Relaxed structures: MgSi on amorphous HfO2

The learned potential PET-MAD made the oxide and the electrode by melting and quenching. DFT then relaxed the atoms toward forces of 0.1 eV/Å.

A periodic stack of oxide and electrode (Hf42Mg33O84Si32), relaxed in r2SCAN:
191
Lattice="10.5 0 0 0 10.5 0 0 0 26.647" pbc="T T T"
O 9.474 0.411 0.083
O 6.661 0.825 0.131
O 6.044 4.94 0.246
O 1.297 6.077 0.242
Hf 2.811 1.922 0.295
O 3.937 3.636 0.287
O 8.156 3.428 0.813
Hf 6.158 2.838 0.918
O 3.979 8.617 0.991
Hf 5.156 10.293 1.025
O 9.549 5.565 1.06
O 1.347 8.598 1.137
O 9.299 8.392 1.226
Hf 5.526 6.923 1.268
O 6.659 8.89 1.322
O 3.654 6.138 1.357
Hf 10.157 3.675 1.5
O 4.491 1.675 1.617
O 2.079 0.547 1.698
Hf 10.429 10.141 1.659
O 1.825 3.135 1.816
Hf 0.258 6.956 1.96
O 7.327 6.249 2.168
Hf 3.498 4.377 2.293
O 10.165 1.811 2.469
O 5.492 4.132 2.51
O 8.681 10.233 2.735
O 6.714 1.787 2.816
Hf 7.822 8.233 2.932
Hf 2.832 9.223 2.937
O 4.786 10.054 2.995
O 0.437 5 3.077
O 5.4 7.428 3.23
O 1.852 7.392 3.255
Hf 1.677 1.688 3.478
O 0.878 10.009 3.534
O 9.663 7.666 3.669
Hf 8.469 1.473 3.776
Hf 6.874 4.872 3.814
O 3.379 2.826 3.893
O 8.58 3.738 3.936
O 3.454 5.26 4.054
Hf 5.096 1.234 4.182
O 3.011 0.477 4.363
O 7.144 9.129 4.537
O 3.379 8.553 4.833
Hf 10.442 4.388 4.915
O 0.413 2.448 4.956
O 7.082 6.473 4.986
Hf 2.515 6.724 5.08
O 5.732 4.011 5.215
Hf 5.373 8.092 5.196
Hf 0.032 8.982 5.174
O 9.273 0.277 5.295
O 7.013 1.455 5.32
Hf 3.737 3.911 5.703
O 5.201 10.161 5.719
O 1.713 4.849 5.889
O 4.468 1.996 6.044
O 0.889 7.379 6.043
O 4.214 6.481 6.198
Hf 7.495 10.148 6.335
O 1.254 10.158 6.31
O 9.527 5.368 6.371
Hf 3.229 0.244 6.545
O 9.083 8.588 6.572
Mg 0.108 1.258 6.687
Mg 6.335 2.756 6.776
Hf 8.067 6.734 6.766
O 6.591 8.315 6.937
Mg 0.668 5.888 7.612
Si 2.2 2.433 8.096
Mg 3.993 6.327 8.207
Mg 10.108 8.881 8.314
Si 6.508 5.274 8.418
Si 8.681 0.791 8.605
Si 3.7 9.124 8.646
Mg 6.173 8.242 8.887
Mg 4.556 3.494 9.257
Si 1.876 7.816 9.274
Si 3.512 0.944 9.408
Si 8.517 6.957 9.428
Mg 6.23 0.896 9.661
Mg 0.907 0.497 9.959
Si 9.887 5.264 10.272
Mg 1.632 3.686 10.469
Si 7.43 4.754 10.548
Mg 8.971 2.568 10.562
Mg 8.419 9.392 10.685
Mg 3.981 9.655 11.541
Si 3.955 4.707 11.554
Si 1.822 7.858 11.64
Mg 6.454 7.101 11.727
Mg 6.332 2.993 12.226
Si 0.456 1.81 12.271
Si 0.036 6.372 12.315
Si 3.873 6.899 12.518
Si 8.707 7.911 12.915
Mg 0.292 9.655 12.965
Mg 7.394 0.042 13.333
Mg 8.341 5.159 13.273
Si 4.691 1.028 13.372
Si 3.89 3.297 13.412
Si 8.984 2.528 13.493
Mg 0.989 4.086 13.804
Mg 2.175 1.075 14.337
Mg 1.762 7.181 14.456
Mg 4.988 6.914 14.964
Mg 7.002 2.56 15.358
Si 4.748 4.209 15.39
Mg 8.837 8.396 15.469
Si 7.02 5.282 15.607
Si 4.884 0.577 15.754
Mg 9.687 1.124 15.792
Si 0.876 9.473 15.776
Si 7.19 0.004 15.989
Si 1.776 2.864 16.323
Si 1.366 5.312 16.328
Mg 3.442 9.042 16.454
Mg 9.3 4.49 16.847
Si 4.13 2.59 17.014
Si 3.367 6.405 17.163
Si 7.613 6.744 17.403
Si 7.472 9.167 17.833
Si 0.07 2.415 18.031
Mg 5.516 4.853 18.03
Mg 0.052 7.367 17.983
Mg 1.602 0.048 18.272
Mg 2.245 4.2 18.748
Si 2.597 7.989 18.815
Mg 5.249 8.498 19.131
Mg 8.999 0.021 19.61
O 6.662 4.531 19.633
O 9.899 6.709 19.778
O 2.27 0.86 20.011
Si 3.525 6.151 20.034
Hf 7.91 6.112 20.156
O 6.828 7.772 20.384
Hf 0.772 2.082 20.586
O 5.039 9.908 20.621
O 1.445 3.981 20.742
O 9.386 1.589 20.926
Hf 0.621 5.948 21.226
O 4.145 2.754 21.257
Hf 5.612 4.204 21.315
Hf 3.749 0.733 21.366
O 9.256 5.175 21.604
O 8.464 9.86 21.681
O 2.704 6.16 21.794
Hf 6.467 9.054 21.831
O 6.85 5.647 21.99
O 7.072 3.062 22.273
O 2.59 9.682 22.295
Hf 8.177 1.365 22.537
O 1.872 1.915 22.473
O 0.538 7.667 22.491
Hf 2.649 3.819 22.622
O 6.34 0.471 22.704
Hf 2.783 7.802 23.033
O 4.891 8.036 22.97
O 4.519 4.552 23.145
O 0.88 4.787 23.085
Hf 8.215 4.596 23.197
O 7.663 7.983 23.22
Hf 9.588 8.868 23.218
O 4.057 1.017 23.493
O 0.073 0.17 23.644
O 9.205 2.787 23.695
Hf 2.276 0.271 24.038
Hf 6.168 7.357 24.447
O 8.085 0.608 24.536
O 6.754 5.325 24.55
O 2.192 6.538 24.58
Hf 5.764 0.825 24.696
O 2.639 3.784 24.749
O 2.545 8.943 24.841
O 9.322 5.31 24.863
Hf 9.945 1.53 25.132
Hf 0.911 4.998 25.074
O 9.388 8.618 25.116
Hf 4.726 4.508 25.194
O 6.137 9.32 25.242
O 5.833 2.78 25.333
O 1.428 1.212 25.607
O 4.576 6.688 25.632
O 4.034 0.57 25.988
O 0.148 3.316 26.228
O 7.27 7.279 26.237
Hf 8.009 9.401 26.298
Hf 2.677 7.478 26.397
Hf 7.985 5.411 26.467

A periodic stack of oxide and electrode (Hf42Mg33O84Si32), relaxed in r2SCAN:
191
Lattice="10.5 0 0 0 10.5 0 0 0 27.0974" pbc="T T T"
O 5.266 3.565 0.056
Hf 0.887 0.592 0.489
Hf 7.609 3.746 0.643
Hf 4.567 5.779 0.599
O 2.852 7.442 0.554
O 7.18 8.97 0.707
O 0.479 9.092 0.716
O 9.122 0.419 0.776
O 6.664 5.5 0.871
O 9.126 7.295 0.873
Hf 3.51 2.937 1.013
Hf 0.833 7.222 1.315
O 5.329 0.452 1.436
O 1.572 3.414 1.617
Hf 7.263 7.244 1.844
O 5.175 7.353 1.8
Hf 4.063 9.15 1.809
O 2.47 10.381 1.762
O 9.369 3.544 1.904
O 7.1 2.435 2.126
O 3.944 4.703 2.135
O 0.439 1.035 2.474
Hf 8.971 1.557 2.473
O 0.354 5.934 2.778
O 4.124 2.308 2.862
O 2.444 8.184 3.162
Hf 5.831 1.225 3.268
Hf 0.581 3.878 3.438
O 7.756 0.347 3.497
O 7.534 5.724 3.516
O 10.241 8.553 3.521
O 7.238 8.225 3.576
O 4.75 9.779 3.639
Hf 1.26 10.03 3.589
Hf 3.957 3.995 4.096
O 9.454 2.538 4.271
O 2.013 2.744 4.345
O 2.247 5.158 4.256
O 5.987 3.254 4.441
O 4.771 6.002 4.639
Hf 10.242 6.747 4.646
Hf 7.945 4.065 4.663
Hf 2.966 6.967 4.684
Hf 8.577 9.401 4.71
O 9.886 4.825 4.932
O 10.293 0.12 4.959
O 2.548 0.09 5.053
Hf 6.633 6.877 5.095
O 5.881 0.816 5.293
O 8.692 7.53 5.582
Hf 4.532 9.786 5.681
O 1.231 7.179 5.803
Hf 2.427 1.862 6.088
O 3.944 3.242 6.054
O 6.192 8.609 6.069
O 7.8 2.709 6.244
O 7.241 5.269 6.162
O 3.534 8.13 6.209
Hf 9.383 1.475 6.318
Hf 5.729 2.344 6.507
O 8.291 10.294 6.479
O 0.671 2.329 6.811
O 4.077 0.826 7.049
Mg 2.224 7.457 7.627
Mg 7.171 9.355 7.837
Mg 7.397 4.915 8.131
Mg 0.548 3.282 8.586
Si 2.821 5.04 8.613
Si 6.836 2.171 8.949
Mg 3.889 0.35 8.979
Si 9.09 1.362 9.133
Si 5.057 5.882 9.249
Si 5.085 8.417 9.465
Si 2.564 8.664 10.049
Si 9.354 5.029 10.086
Mg 7.884 7.459 10.226
Mg 2.996 2.9 10.26
Mg 0.712 0.125 10.427
Si 2.398 6.265 10.542
Si 5.395 1.732 10.741
Mg 6.689 4.193 10.946
Si 9.6 2.785 11.041
Mg 7.719 0.095 11.1
Si 0.217 6.43 11.564
Si 4.625 6.08 11.688
Si 5.45 8.365 11.841
Si 9.864 8.632 11.948
Mg 3.767 0.161 12.229
Si 1.147 2.188 12.286
Mg 2.629 4.438 12.941
Si 7.712 8.473 12.948
Si 8.183 2.371 12.968
Si 5.773 2.459 13.05
Mg 2.716 7.832 12.976
Mg 8.374 5.705 13.156
Mg 9.677 0.269 13.578
Si 5.481 4.808 13.567
Si 0.636 6.008 13.893
Mg 10.444 3.407 14.429
Si 4.763 1.022 14.618
Mg 5.458 9.073 14.624
Mg 2.095 1.024 14.856
Mg 0.506 8.444 15.034
Si 7.583 7.485 15.171
Mg 7.501 3.686 15.279
Si 3.186 8.082 15.656
Mg 4.491 3.316 15.756
Mg 2.388 5.48 15.809
Mg 5.421 6.339 16.227
Mg 9.618 5.981 16.29
Si 9.837 0.308 16.367
Si 8.033 9.292 16.654
Si 2.066 2.896 17.015
Mg 9.588 2.874 17.24
Si 3.769 9.424 17.552
Si 10.226 8.709 17.674
Si 6.517 3.555 17.798
Si 0.88 4.734 18.055
Mg 2.042 7.361 18.069
Mg 1.373 0.402 18.175
Si 6.228 9.841 18.19
Mg 3.928 4.632 18.335
Mg 4.408 1.531 18.367
Si 6.585 5.798 18.838
Mg 7.631 1.401 19.108
Mg 8.108 7.973 19.134
Mg 4.955 7.827 19.278
Mg 9.095 4.855 19.625
O 1.851 7.258 20.141
O 1.056 0.184 20.152
O 3.564 4.875 20.297
O 3.904 1.499 20.404
Hf 1.674 5.282 20.625
Hf 0.577 8.698 20.661
O 8.889 8.881 20.791
O 7.492 1.156 21.1
O 1.273 3.078 21.215
O 4.628 7.589 21.24
Hf 5.208 5.481 21.255
Hf 2.151 1.255 21.439
O 5.964 3.57 21.535
O 9.207 4.339 21.634
Hf 5.549 1.542 21.697
Hf 8.91 6.696 22.129
O 5.843 10.008 22.071
O 2.036 9.502 22.187
Hf 7.938 9.874 22.191
O 6.992 5.779 22.412
Hf 4.123 9.079 22.439
O 10.497 7.942 22.54
O 1.699 5.152 22.672
Hf 7.593 3.8 22.85
O 3.82 0.832 22.851
Hf 0.351 3.602 23.012
O 7.56 8.055 23.059
O 4.459 5.663 23.195
O 1.382 1.729 23.417
O 9.47 10.439 23.4
O 6.521 2.073 23.515
O 9.139 2.746 23.826
O 9.405 5.564 23.772
Hf 0.567 9.205 24.049
O 4.794 8.336 24.125
Hf 6.168 6.686 24.154
O 3.806 3.236 24.489
Hf 2.872 5.226 24.461
O 6.699 4.547 24.578
O 2.092 7.099 24.629
Hf 2.958 1.353 24.706
O 1.137 4.059 24.885
O 2.449 9.807 24.933
Hf 5.673 2.913 25.189
Hf 9.06 1.32 25.252
O 9.985 8.066 25.309
O 4.893 1.015 25.512
Hf 9.246 6.198 25.642
O 7.45 6.987 25.641
O 7.801 10.202 25.562
O 4.553 6.334 25.693
Hf 3.393 8.133 25.704
O 0.033 10.452 25.711
O 7.357 2.168 26.34
O 9.076 4.42 26.543
O 10.374 2.206 26.592
O 2.478 1.714 26.732
Hf 6.158 0 26.766
O 2.873 4.577 26.781
Hf 0.743 3.997 26.893
O 0.54 6.021 26.882
Hf 9.034 9.103 26.89
O 4.646 9.201 26.884

A periodic stack of oxide and electrode (Hf42Mg33O84Si32), relaxed in r2SCAN:
191
Lattice="10.5 0 0 0 10.5 0 0 0 27.2493" pbc="T T T"
Hf 3.552 9.454 0.212
Hf 0.616 2.026 0.305
Hf 6.162 6.917 0.348
Hf 6.009 1.92 0.372
Hf 8.754 4.443 0.388
Hf 8.748 9.651 0.496
O 2.124 0.57 0.707
O 10.309 8.432 0.744
O 4.776 0.396 1.024
O 2.131 5.645 1.061
O 4.677 5.717 1.066
O 7.365 0.46 1.341
O 4.361 3.045 1.297
O 9.465 2.829 1.449
O 9.999 5.737 1.436
O 2.253 8.277 1.393
O 7.406 8.192 1.57
O 4.748 8.334 1.665
O 1.572 2.935 1.844
O 7.208 5.344 1.768
O 9.782 0.039 2.171
O 6.785 2.772 2.168
Hf 3.072 1.491 2.397
Hf 3.471 6.831 2.477
Hf 5.455 4.343 2.58
Hf 0.678 9.016 2.622
Hf 6.06 9.764 2.587
Hf 0.994 4.776 2.661
Hf 8.503 1.648 2.889
Hf 8.436 6.448 3.033
O 3.275 4.771 3.183
O 1.785 0.108 3.259
O 1.391 6.735 3.282
O 5.339 6.273 3.432
O 9.517 8.074 3.41
O 4.536 0.374 3.471
O 9.525 4.876 3.774
O 7.4 0.299 3.959
O 10.188 2.064 4.029
O 3.306 8.039 4.205
O 2.657 2.258 4.253
O 5.879 8.753 4.278
O 5.413 3.839 4.537
O 0.863 8.912 4.849
O 1.276 4.663 4.926
O 7.766 6.924 4.862
Hf 0.99 0.684 5.101
Hf 3.33 3.939 5.124
Hf 4.156 9.718 5.114
O 7.912 2.617 5.167
Hf 1.815 6.897 5.237
Hf 5.582 6.932 5.308
Hf 9.926 3.569 5.379
Hf 9.39 8.343 5.473
O 3.5 5.911 5.735
O 9.541 10.419 5.7
Hf 7.579 0.592 6.008
O 2.698 0.21 6.132
O 0.088 6.963 6.332
O 5.54 0.339 6.388
O 0.656 2.269 6.388
Hf 6.343 3.602 6.395
O 4.66 8.282 6.477
O 4.381 3.099 6.721
O 6.128 5.552 6.75
Mg 3.789 1.351 7.359
Mg 5.51 9.368 7.837
Si 7.997 8.642 7.911
Si 8.837 4.228 7.957
Mg 10.036 6.744 8.243
Mg 0.226 2.263 8.285
Si 7.712 2.138 8.431
Mg 6.274 6.284 8.646
Si 8.792 0.003 9.223
Si 3.828 8.083 9.443
Si 2.327 1.491 9.768
Si 1.498 7.857 9.771
Si 0.685 10.189 9.979
Mg 5.574 2.251 10.094
Si 4.144 10.417 10.053
Mg 2.439 4.159 10.153
Mg 9.051 4.311 10.594
Si 5.011 4.838 10.709
Mg 6.838 9.12 10.676
Mg 8.129 1.299 11.507
Mg 6.838 6.418 11.832
Mg 3.566 6.96 11.876
Si 6.863 3.691 12.037
Si 0.708 4.231 12.213
Si 3.305 9.7 12.258
Si 0.866 10.26 12.332
Mg 2.646 2.083 12.541
Mg 0.505 7.269 12.554
Si 10.342 2.017 12.764
Si 6.626 10.27 13.158
Mg 8.858 5.049 13.644
Mg 8.225 8.161 13.618
Mg 5.044 4.884 13.697
Si 4.457 0.461 13.976
Si 2.14 4.627 14.094
Mg 6.649 2.221 14.182
Mg 5.161 8.136 14.231
Si 2.779 6.922 14.544
Mg 0.165 9.565 14.926
Si 9.595 1.733 15.044
Si 7.968 10.46 15.281
Si 9.944 7.027 15.431
Mg 3.553 2.467 15.756
Si 0.475 4.918 15.797
Mg 3.015 9.81 15.814
Si 8.653 3.685 16.107
Si 6.195 3.983 16.057
Mg 7.254 6.499 16.111
Si 1.068 1.454 16.503
Mg 4.223 5.742 16.477
Mg 5.836 0.399 16.891
Mg 1.526 7.485 17.145
Si 5.129 8.223 17.261
Mg 8.867 8.773 17.425
Si 0.851 3.605 17.768
Si 5.287 2.851 17.927
Si 0.735 10.104 18.01
Si 9.093 3.562 18.444
Mg 3.4 9.575 18.709
Mg 3.174 4.087 18.779
Si 3.583 6.848 18.751
Mg 6.473 7.735 19.428
Mg 6.784 4.365 19.644
Mg 9.413 6.281 19.583
Mg 9.249 1.419 20.163
O 6.103 6.079 20.516
O 0.259 7.567 20.508
O 3.168 9.406 20.684
Hf 1.091 9.473 20.667
O 3.413 3.896 20.782
O 4.786 1.18 21.049
O 7.61 0.753 21.113
Hf 3.931 5.726 21.306
O 1.533 0.989 21.357
O 6.466 8.571 21.356
O 7.144 3.677 21.476
O 8.867 5.748 21.502
O 9.896 10.26 21.542
O 9.776 2.572 21.731
Hf 3.106 2.14 21.766
Hf 4.703 9.735 21.935
Hf 6.369 1.962 22.098
O 2.276 6.242 22.117
Hf 7.023 6.612 22.268
Hf 0.36 6.889 22.378
Hf 8.082 9.692 22.395
Hf 8.852 4.009 22.739
O 1.275 8.699 22.824
O 5.238 5.63 22.903
Hf 0.191 1.232 23.01
O 9.039 7.858 22.962
O 3.45 0.499 23.117
O 6.258 0.1 23.201
O 4.656 2.76 23.245
O 1.91 2.769 23.371
O 0.015 5.132 23.429
O 4.297 8.696 23.595
O 8.909 0.344 23.857
O 7.271 2.827 23.858
O 7.629 5.466 23.936
O 6.845 8.069 23.88
O 9.894 2.744 24.294
Hf 2.472 9.401 24.288
Hf 5.639 4.282 24.425
O 1.391 0.558 24.597
Hf 3.373 1.911 24.796
Hf 1.11 4.116 24.828
Hf 8.445 7.18 25.016
Hf 5.896 9.474 25.036
Hf 8.344 1.713 25.315
O 10.322 7.073 25.52
O 3.967 10.491 25.612
O 2.045 5.569 25.844
O 6.691 0.674 25.942
O 4.879 2.775 26.009
O 5.229 5.446 25.976
O 2.269 8.451 26.075
O 7.832 8.795 26.096
O 2.121 2.773 26.266
O 10.346 3.858 26.531
O 5.145 8.3 26.48
O 7.818 6.093 26.633
O 9.588 0.809 26.712
O 7.527 3.083 26.666
Hf 3.589 4.477 26.81
Hf 1.115 7.057 27.064
